Relaxed point defects in CdZnS2 (I-42d)

Each is one defect in a periodic cell, named by the atoms that it adds and removes. Nearby atoms may have rearranged, and its site needn't be the most stable one. Unless it was free, the lattice is the bulk crystal's, which may come from another functional.

Zn in place of one S atom (Cd12S23Zn13, charge +2), relaxed in r2SCAN:
48
Lattice="2.8304 -8.4913 -5.5576 2.8304 8.4913 -5.5576 8.4913 -2.8304 5.5576" pbc="T T T"
Cd 5.645 -2.829 -8.418
Cd 5.398 3.047 -8.081
Zn 8.7 -0.294 -7.961
S 4.212 -4.395 -7.003
S 7.021 -1.309 -6.898
S 4.24 1.196 -6.945
Zn 5.804 -5.415 -5.792
Zn 5.628 5.627 -5.558
Cd 8.491 -2.875 -5.488
Zn 5.658 0.013 -5.519
Zn 11.324 -0.013 -5.526
Cd 8.469 2.816 -5.512
Zn 5.256 -7.847 -4.882
S 12.566 -4.215 -4.193
S 4.415 -1.426 -4.187
S 10.074 -1.417 -4.175
S 4.419 4.216 -4.172
S 6.866 -4.301 -4.136
S 6.905 1.395 -4.145
Cd 2.796 -0.037 -2.853
Cd 8.532 -5.681 -2.796
Zn 5.637 -2.815 -2.805
Zn 11.298 -2.836 -2.804
Cd 8.512 -0.006 -2.762
Zn 5.691 2.83 -2.796
Cd 8.52 5.64 -2.767
S 9.89 -9.695 -1.408
S 7.095 -7.223 -1.362
S 4.269 -4.066 -1.377
S 9.897 -4.07 -1.417
S 1.413 -1.594 -1.39
S 7.084 -1.626 -1.426
S 4.23 1.53 -1.393
S 9.926 1.599 -1.399
S 7.061 4.086 -1.398
Cd 11.254 -11.293 -0.037
Cd 11.329 -5.621 -0.034
Zn 8.491 -2.844 -0.027
Cd 5.802 0.007 -0.034
Cd 11.29 -0.02 0.01
Zn 8.51 2.847 -0.035
S 9.741 -7.045 1.344
S 4.042 -1.339 1.347
S 7.236 -4.234 1.369
S 9.712 -1.431 1.373
S 7.284 1.436 1.372
Zn 8.462 -5.651 2.741
Zn 8.488 -0.018 2.737

Zn in place of one S atom (Cd12S23Zn13, charge +4), relaxed in r2SCAN:
48
Lattice="2.8304 -8.4913 -5.5576 2.8304 8.4913 -5.5576 8.4913 -2.8304 5.5576" pbc="T T T"
Cd 5.631 -2.799 -8.345
Cd 5.323 3.119 -7.988
Zn 8.768 -0.307 -7.847
S 4.213 -4.402 -6.947
S 7.03 -1.284 -6.879
S 4.242 1.206 -6.921
Zn 5.934 -5.255 -5.839
Zn 5.679 0.04 -5.517
Zn 11.307 0.027 -5.475
Cd 8.445 2.821 -5.498
Cd 8.462 -2.819 -5.398
Zn 5.624 5.489 -5.445
S 4.442 -1.428 -4.203
S 6.853 -4.275 -4.071
S 12.51 -4.242 -4.103
S 10.085 -1.385 -4.136
S 6.912 1.391 -4.113
S 4.347 4.184 -4.103
Cd 2.779 0.036 -3.177
Zn 11.136 2.762 -2.954
Zn 5.808 2.918 -2.867
Zn 5.602 -2.795 -2.767
Zn 11.267 -2.8 -2.752
Cd 8.512 -5.646 -2.746
Cd 8.536 0.017 -2.728
Cd 8.508 5.61 -2.693
S 9.848 -9.643 -1.406
S 9.89 -4.051 -1.382
S 7.069 -1.604 -1.44
S 9.931 1.664 -1.362
S 7.102 -7.184 -1.313
S 4.248 -4.04 -1.329
S 1.493 -1.479 -1.311
S 4.167 1.485 -1.313
S 7.014 4.105 -1.329
Zn 3.041 -0.173 -0.298
Cd 10.902 5.444 -0.273
Zn 8.457 -2.839 -0.064
Cd 11.328 -5.601 -0.038
Cd 5.985 0.022 0.045
Cd 11.273 -0.018 -0.021
Zn 8.48 2.854 0.012
S 9.62 -1.363 1.319
S 9.75 -7.002 1.37
S 7.196 -4.176 1.374
S 4.021 -1.319 1.408
S 7.302 1.492 1.464
Zn 8.509 0.008 2.784

Zn in place of one S atom (Cd12S23Zn13, charge -2), relaxed in r2SCAN:
48
Lattice="2.8304 -8.4913 -5.5576 2.8304 8.4913 -5.5576 8.4913 -2.8304 5.5576" pbc="T T T"
Cd 5.701 -2.744 -8.456
Cd 6 1.993 -8.492
Zn 8.205 0.437 -7.657
S 4.282 -4.37 -7.075
S 7.062 -1.377 -6.777
S 4.177 1.107 -6.847
Zn 5.74 -5.74 -5.834
Cd 2.808 -2.969 -5.51
Cd 8.59 -2.914 -5.466
Zn 5.595 -0.106 -5.47
Cd 2.855 -8.076 -5.372
Zn 5.184 -7.42 -4.362
S 7 1.37 -4.278
S 4.452 4.293 -4.279
S 6.897 -4.274 -4.218
S 12.523 -4.255 -4.248
S 4.341 -1.483 -4.106
S 10.158 -1.471 -4.106
Zn 5.789 2.878 -2.993
Cd 8.369 -5.767 -2.808
Zn 5.629 -2.924 -2.783
Cd 8.494 -0.058 -2.803
Cd 2.74 0.007 -2.768
Zn 11.319 -2.974 -2.723
S 4.396 1.623 -1.71
S 9.843 -9.654 -1.52
S 4.163 -4.185 -1.503
S 7.114 4.119 -1.507
S 9.854 -4.198 -1.369
S 7.041 -1.623 -1.406
S 1.288 -1.497 -1.37
S 9.89 1.577 -1.447
S 7.256 -7.219 -1.057
Zn 2.833 -2.785 -0.187
Cd 5.541 0.026 -0.086
Zn 8.48 2.843 -0.074
Cd 5.682 -5.513 -0.018
Zn 8.484 -2.852 -0.022
Cd 11.343 0.023 -0.05
Zn 8.71 -8.513 0.192
S 9.712 -1.377 1.324
S 3.842 -1.26 1.285
S 7.178 1.429 1.281
S 7.236 -4.176 1.442
S 9.934 -7.201 1.632
Cd 5.528 -2.636 2.644
Zn 8.465 0.061 2.697
Zn 8.553 -5.673 2.754

Zn in place of one S atom (Cd12S23Zn13, charge -4), relaxed in r2SCAN:
48
Lattice="2.8304 -8.4913 -5.5576 2.8304 8.4913 -5.5576 8.4913 -2.8304 5.5576" pbc="T T T"
Cd 5.713 -2.595 -8.505
Cd 5.699 2.453 -8.493
Zn 8.575 -0.03 -8.228
S 4.19 -4.232 -7.26
S 7.137 -1.325 -6.833
S 4.136 1.148 -6.801
Zn 5.247 -5.983 -6.119
Zn 5.665 -0.062 -5.538
Cd 3.211 -7.752 -5.305
Cd 8.408 -2.986 -5.309
S 12.607 -4.054 -4.322
S 6.632 -4.484 -4.197
S 4.4 -1.474 -4.156
S 6.976 1.39 -4.226
S 4.411 4.274 -4.206
S 10.133 -1.427 -4.115
Zn 5.089 -6.726 -3.909
Zn 5.758 2.872 -2.905
Cd 8.345 -5.723 -2.79
Zn 5.604 -2.956 -2.769
Zn 11.332 -2.907 -2.762
Cd 2.74 -0.072 -2.802
Cd 8.496 -0.05 -2.763
Cd 8.575 5.614 -2.731
S 4.321 1.589 -1.657
S 9.895 -9.669 -1.438
S 4.149 -4.091 -1.374
S 9.86 -4.143 -1.405
S 6.998 -1.615 -1.399
S 9.867 1.617 -1.374
S 7.055 4.093 -1.397
S 1.327 -1.472 -1.256
S 7.22 -7.321 -1.164
Cd 5.674 -5.638 -0.102
Cd 11.308 -5.75 0.009
Zn 2.826 -2.773 -0.035
Zn 8.459 -2.845 -0.05
Cd 5.464 -0.007 -0.024
Cd 11.283 0.021 0.025
Zn 8.496 2.921 0.033
Zn 8.665 -8.481 0.18
S 7.131 1.455 1.268
S 7.271 -4.271 1.375
S 9.648 -1.403 1.365
S 4.126 -1.551 1.461
S 9.779 -7.002 1.569
Zn 8.352 0.074 2.675
Zn 8.523 -5.586 2.873

Zn in place of one S atom (Cd12S23Zn13, charge +3, atomic moments summing to 0.5 μB), relaxed in r2SCAN:
48
Lattice="2.8304 -8.4913 -5.5576 2.8304 8.4913 -5.5576 8.4913 -2.8304 5.5576" pbc="T T T"
Cd 5.627 -2.807 -8.381
Cd 5.347 3.092 -8.04
Zn 8.75 -0.308 -7.936
S 4.213 -4.406 -6.979
S 7.035 -1.287 -6.905
S 4.238 1.208 -6.933
Zn 5.864 -5.345 -5.811
Cd 14.009 -2.807 -5.594
Zn 5.678 0.031 -5.534
Zn 11.299 0.015 -5.498
Cd 8.459 2.808 -5.488
Zn 5.638 5.547 -5.515
Cd 8.464 -2.837 -5.439
S 12.546 -4.208 -4.163
S 4.453 -1.445 -4.218
S 6.859 -4.299 -4.104
S 10.075 -1.399 -4.15
S 6.894 1.39 -4.114
S 4.379 4.206 -4.137
Cd 2.809 -0.034 -3.037
Cd 8.528 -5.672 -2.772
Zn 5.626 -2.811 -2.778
Zn 11.281 -2.82 -2.775
Zn 5.732 2.876 -2.825
Cd 8.529 0.013 -2.738
Cd 8.524 5.614 -2.694
S 9.865 -9.665 -1.394
S 4.266 -4.071 -1.355
S 9.892 -4.064 -1.399
S 7.084 -1.615 -1.433
S 1.484 -1.546 -1.363
S 9.936 1.636 -1.38
S 7.02 4.093 -1.352
S 7.09 -7.204 -1.345
S 4.162 1.458 -1.326
Cd 11.325 -5.62 -0.039
Zn 8.476 -2.84 -0.042
Cd 5.891 0.006 0.007
Cd 11.278 -0.02 0
Zn 8.506 2.859 -0.016
Zn 2.614 0.178 0.058
S 4.023 -1.312 1.339
S 9.726 -7.004 1.364
S 7.211 -4.198 1.378
S 9.676 -1.409 1.354
S 7.303 1.462 1.411
Zn 8.404 -5.643 2.711
Zn 8.493 -0.013 2.759

Zn in place of one S atom (Cd12S23Zn13, charge -1, atomic moments summing to 0.5 μB), relaxed in r2SCAN:
48
Lattice="2.8304 -8.4913 -5.5576 2.8304 8.4913 -5.5576 8.4913 -2.8304 5.5576" pbc="T T T"
Cd 5.691 -2.737 -8.451
Cd 6.191 2.248 -8.256
Zn 8.164 0.412 -7.644
S 4.258 -4.362 -7.085
S 4.237 1.153 -6.913
S 7.051 -1.389 -6.764
Zn 5.642 -5.742 -5.827
Cd 2.882 -8.272 -5.639
Cd 2.876 2.851 -5.621
Zn 5.588 -0.089 -5.485
Cd 8.531 -2.97 -5.449
Zn 11.477 -0.059 -5.393
Zn 4.984 -7.544 -4.412
S 12.568 -4.202 -4.272
S 6.832 -4.353 -4.197
S 6.958 1.381 -4.239
S 4.446 4.298 -4.249
S 4.36 -1.494 -4.13
S 10.106 -1.488 -4.124
Zn 5.748 2.877 -2.932
Cd 8.429 -5.737 -2.796
Zn 5.645 -2.905 -2.78
Cd 8.485 -0.051 -2.795
Cd 2.77 0.005 -2.818
Zn 11.336 -2.93 -2.749
S 4.34 1.616 -1.633
S 9.843 -9.658 -1.524
S 1.348 -1.598 -1.49
S 9.903 1.572 -1.455
S 7.107 4.133 -1.5
S 9.886 -4.168 -1.375
S 4.224 -4.086 -1.371
S 7.052 -1.624 -1.398
S 7.229 -7.221 -1.114
Zn 2.807 -2.733 -0.093
Cd 5.59 0.026 -0.086
Zn 8.513 2.875 -0.092
Cd 11.289 -5.795 0.045
Zn 8.495 -2.855 -0.014
Cd 5.711 -5.542 0.063
S 9.729 -1.369 1.316
S 3.795 -1.115 1.328
S 7.21 1.454 1.273
S 7.263 -4.173 1.473
S 9.979 -7.31 1.584
Cd 5.499 -2.626 2.647
Zn 8.569 -5.777 2.696
Zn 8.469 0.063 2.677

Zn in place of one S atom (Cd12S23Zn13, charge -3, atomic moments summing to 0.5 μB), relaxed in r2SCAN:
48
Lattice="2.8304 -8.4913 -5.5576 2.8304 8.4913 -5.5576 8.4913 -2.8304 5.5576" pbc="T T T"
Cd 5.705 -2.621 -8.502
Cd 5.688 2.355 -8.475
Zn 8.578 0.038 -8.13
S 4.198 -4.257 -7.244
S 7.121 -1.305 -6.852
S 4.115 1.134 -6.788
Zn 5.288 -6.021 -6.164
Zn 5.656 -0.058 -5.527
Cd 8.424 -2.95 -5.379
Cd 3.166 -7.738 -5.319
Zn 11.492 -0.01 -5.348
S 12.603 -4.078 -4.311
S 6.722 -4.414 -4.19
S 4.401 -1.491 -4.166
S 6.974 1.39 -4.225
S 4.421 4.282 -4.217
S 10.109 -1.459 -4.1
Zn 5.131 -6.715 -3.947
Zn 5.75 2.874 -2.911
Cd 8.349 -5.736 -2.773
Zn 5.616 -2.946 -2.762
Cd 2.742 -0.089 -2.824
Cd 8.494 -0.038 -2.76
Zn 11.323 -2.941 -2.749
S 4.336 1.556 -1.683
S 9.868 -9.655 -1.449
S 9.855 -4.164 -1.384
S 4.146 -4.12 -1.403
S 7.011 -1.611 -1.392
S 9.872 1.613 -1.378
S 7.054 4.106 -1.412
S 1.321 -1.454 -1.26
S 7.232 -7.301 -1.118
Cd 5.665 -5.62 -0.079
Zn 2.826 -2.776 -0.067
Cd 11.307 -5.781 0.019
Zn 8.458 -2.853 -0.034
Cd 5.492 0.006 -0.024
Cd 11.282 0.029 0.033
Zn 8.497 2.924 0.013
S 7.139 1.471 1.27
S 7.254 -4.258 1.395
S 4.063 -1.475 1.437
S 9.653 -1.404 1.366
S 9.801 -7.036 1.6
Zn 8.354 0.075 2.671
Cd 5.694 -2.824 2.786
Zn 8.526 -5.585 2.871

One Cd vacancy (Cd31S64Zn32, charge -2), relaxed in r2SCAN:
127
Lattice="0 -11.3218 -11.1152 -11.3218 0 -11.1152 11.3218 0 -11.1152" pbc="T T T"
S -1.41 -10.09 -29.2
Zn 0.003 -11.32 -27.822
S -4.419 -9.896 -26.408
S 1.243 -9.902 -26.406
S -1.241 -7.082 -26.406
Cd 2.842 -11.316 -25.028
Zn -5.67 -8.501 -25.003
Zn 0.006 -8.487 -25.015
Cd -2.815 -5.647 -25.003
S -7.087 -9.725 -23.632
S -1.416 -9.732 -23.623
S 4.248 -9.735 -23.62
S -4.242 -7.252 -23.624
S 1.417 -7.245 -23.618
S -1.424 -4.066 -23.613
Cd -5.699 -11.315 -22.245
Cd 0.003 -11.32 -22.236
Zn -8.536 -8.55 -22.176
Zn -2.832 -8.488 -22.227
Zn 2.836 -8.487 -22.234
Cd -5.658 -5.658 -22.224
Cd 0.007 -5.622 -22.229
Zn -2.782 -2.764 -22.172
S -9.777 -10.014 -20.967
S -1.539 -1.308 -20.958
S -4.074 -9.911 -20.845
S 1.591 -9.905 -20.838
S 7.261 -9.899 -20.849
S -7.249 -7.066 -20.839
S -1.586 -7.072 -20.841
S 4.07 -7.072 -20.838
S -4.069 -4.249 -20.838
S 1.597 -4.237 -20.833
Cd -11.262 -8.609 -19.592
Cd -0.054 -2.717 -19.585
Zn -8.538 -11.257 -19.53
Cd -5.673 -8.488 -19.456
Cd 5.679 -8.502 -19.474
Zn 2.82 -5.648 -19.459
Cd -5.646 -2.831 -19.452
Zn -2.78 -0.066 -19.522
Zn -2.833 -11.318 -19.444
Cd -0.002 -8.482 -19.446
Zn -8.497 -5.672 -19.442
Zn -2.824 -5.648 -19.442
S -7.065 -10.09 -18.067
S -1.413 -10.078 -18.057
S 4.247 -10.074 -18.057
S -9.934 -6.928 -18.096
S -4.24 -6.906 -18.055
S 1.42 -6.898 -18.054
S 7.076 -6.894 -18.064
S -7.081 -4.412 -18.054
S -1.386 -4.393 -18.093
S 4.253 -4.423 -18.066
S -4.254 -1.231 -18.061
S 1.417 -1.229 -18.086
Zn -5.648 -11.308 -16.667
Cd -8.494 -8.49 -16.717
Cd 8.513 -8.506 -16.712
Zn -11.305 -5.673 -16.685
Zn -5.661 -5.66 -16.674
Zn 5.664 -5.658 -16.675
Zn -0.012 -5.646 -16.682
Cd -2.824 -2.831 -16.712
Cd 2.817 -2.812 -16.712
Zn -5.671 -0.011 -16.663
Zn 0.001 -11.32 -16.642
Cd -2.83 -8.495 -16.643
Cd 2.816 -8.507 -16.648
Cd -8.488 -2.822 -16.641
S -4.393 -9.932 -15.255
S 1.229 -9.901 -15.264
S -6.904 -7.086 -15.293
S -1.23 -7.069 -15.283
S 4.429 -7.073 -15.285
S -10.089 -4.25 -15.283
S -4.416 -4.236 -15.291
S 1.246 -4.236 -15.291
S 6.899 -4.243 -15.284
S -6.927 -1.385 -15.252
S -1.238 -1.417 -15.292
S 4.424 -1.421 -15.293
Zn -5.645 -8.497 -13.903
Cd -2.833 -5.672 -13.906
Cd 2.822 -5.669 -13.889
Cd -8.485 -5.648 -13.907
Zn -5.675 -2.823 -13.904
Zn -0.001 -2.832 -13.901
Zn 5.676 -2.816 -13.886
Cd -2.835 -0.002 -13.915
Cd -2.71 -11.262 -13.776
Zn -0.065 -8.538 -13.819
Zn -11.253 -2.783 -13.819
Cd -8.61 -0.054 -13.773
S -4.245 -7.25 -12.509
S 1.428 -7.25 -12.502
S -7.072 -4.071 -12.507
S -1.413 -4.073 -12.505
S 4.245 -4.065 -12.508
S -4.244 -1.584 -12.509
S 1.421 -1.586 -12.508
S 7.092 -1.592 -12.516
S -1.303 -9.789 -12.387
S -10.016 -1.533 -12.386
Zn -2.76 -8.539 -11.179
Zn -8.556 -2.781 -11.18
Cd -5.657 -5.661 -11.134
Cd -0.001 -5.694 -11.116
Zn -2.832 -2.831 -11.122
Zn 2.836 -2.829 -11.111
Cd 5.705 -0.002 -11.126
S -1.59 -7.082 -9.72
S -4.064 -4.247 -9.726
S 1.589 -4.245 -9.726
S -7.254 -1.42 -9.737
S -1.588 -1.412 -9.724
S 4.078 -1.406 -9.727
Cd -5.671 -2.818 -8.362
Zn -2.814 -5.671 -8.345
Cd 0.006 -2.835 -8.331
Zn 2.837 -0.001 -8.328
S -1.415 -4.42 -6.94
S -4.243 -1.246 -6.944
S 1.416 -1.238 -6.94
Cd -2.81 -2.811 -5.533
S -1.225 -1.416 -4.148

One Zn vacancy (Cd32S64Zn31, charge -2), relaxed in r2SCAN:
127
Lattice="0 -11.3218 -11.1152 -11.3218 0 -11.1152 11.3218 0 -11.1152" pbc="T T T"
Cd -0.056 -8.592 -30.493
S -1.381 -10.171 -29.139
Cd -2.755 -8.578 -27.858
Zn -5.63 -11.319 -27.782
Zn 0.003 -5.695 -27.793
Cd 2.749 -8.571 -27.729
S -4.401 -9.911 -26.389
S 1.158 -9.935 -26.435
S -1.237 -7.089 -26.4
Cd 2.734 -11.27 -25.092
Zn -5.641 -8.506 -25.021
Zn 0.072 -8.526 -25.042
Zn 5.643 -8.49 -25.009
Cd -2.817 -5.683 -25.037
Zn 0.002 -2.836 -25.005
S -7.072 -9.726 -23.622
S -1.416 -9.722 -23.627
S 4.228 -9.738 -23.63
S -4.243 -7.254 -23.618
S 1.421 -7.229 -23.596
S -1.427 -4.07 -23.625
Cd 5.64 -11.319 -22.249
Zn -8.502 -8.506 -22.222
Zn -2.815 -8.503 -22.242
Zn 2.836 -8.488 -22.235
Zn 8.485 -8.488 -22.225
Cd 0.004 -5.643 -22.224
Zn 2.833 -2.836 -22.228
Cd -0.004 -0.001 -22.187
S 7.226 -9.906 -20.863
S -9.719 -9.909 -20.837
S -4.067 -9.903 -20.839
S 1.588 -9.913 -20.845
S -7.255 -7.076 -20.844
S -1.597 -7.068 -20.841
S 4.074 -7.072 -20.83
S -4.069 -4.249 -20.844
S 1.585 -4.233 -20.832
S -1.611 -1.413 -20.836
Zn 2.835 -11.319 -19.453
Cd 0.003 -8.485 -19.468
Zn 8.521 -11.248 -19.416
Cd -5.682 -8.509 -19.441
Cd 5.681 -8.484 -19.448
Zn -8.507 -5.685 -19.437
Zn 8.485 -5.682 -19.447
Zn -2.817 -5.643 -19.439
Zn 2.832 -5.642 -19.448
Cd -5.641 -2.818 -19.439
Cd 5.635 -2.84 -19.448
Cd 0.051 -2.736 -19.386
Zn 2.791 -0.077 -19.422
S -7.085 -10.089 -18.064
S -1.414 -10.08 -18.064
S 4.25 -10.08 -18.057
S -9.914 -6.924 -18.07
S -4.251 -6.899 -18.071
S 1.412 -6.9 -18.063
S -7.074 -4.427 -18.069
S -1.411 -4.403 -18.074
S -4.242 -1.238 -18.059
S 7.082 -6.909 -18.039
S 4.233 -4.413 -18.039
S 1.369 -1.152 -18.029
Cd -2.84 -8.486 -16.676
Cd 2.837 -8.483 -16.68
Zn -5.662 -5.663 -16.669
Zn 5.658 -5.66 -16.679
Zn -0.005 -5.63 -16.679
Cd -8.484 -2.839 -16.675
Cd 8.483 -2.841 -16.682
Cd 2.744 -2.741 -16.745
Zn 5.628 -0.005 -16.669
Cd -2.75 -2.759 -16.615
S -4.425 -9.906 -15.284
S 1.241 -9.905 -15.282
S -6.904 -7.09 -15.304
S -1.243 -7.076 -15.288
S 4.425 -7.078 -15.277
S -10.082 -4.248 -15.287
S -4.419 -4.237 -15.303
S 1.234 -4.236 -15.285
S 6.894 -4.245 -15.277
S -6.9 -1.419 -15.282
S -1.16 -1.397 -15.318
S 4.398 -1.415 -15.277
Cd -2.734 -0.058 -13.977
Zn -0.006 -8.489 -13.89
Cd -8.484 -5.685 -13.909
Cd -2.839 -5.642 -13.907
Cd 2.815 -5.641 -13.922
Zn -5.644 -2.836 -13.894
Zn -0.078 -2.806 -13.922
Zn 5.637 -2.818 -13.908
Cd -8.484 -0.004 -13.891
Cd 8.481 0.001 -13.892
S -1.417 -9.736 -12.502
S 1.423 -7.254 -12.51
S -4.248 -7.247 -12.512
S -7.078 -4.079 -12.514
S -1.424 -4.099 -12.476
S 4.241 -4.07 -12.502
S -9.91 -1.586 -12.502
S -4.23 -1.589 -12.515
S 1.413 -1.606 -12.512
S 7.068 -1.598 -12.508
Cd 0.001 -0.003 -11.168
Cd -5.662 -5.662 -11.118
Cd -0.006 -5.686 -11.103
Cd 5.66 -5.662 -11.122
Zn -2.839 -2.837 -11.117
Zn 2.813 -2.823 -11.125
Zn 8.498 -2.817 -11.107
Cd -5.642 -0.007 -11.135
S -7.231 -1.418 -9.75
S -1.589 -7.093 -9.712
S -4.079 -4.251 -9.713
S 1.597 -4.258 -9.723
S -1.588 -1.412 -9.729
S 4.066 -1.422 -9.722
Cd -0.004 -2.841 -8.352
Zn -2.836 -0.007 -8.339
S -1.414 -4.425 -6.947
S -4.252 -1.244 -6.943
S 1.412 -1.244 -6.948
Zn -0.001 -0.001 -5.558
S -1.244 -1.418 -4.168
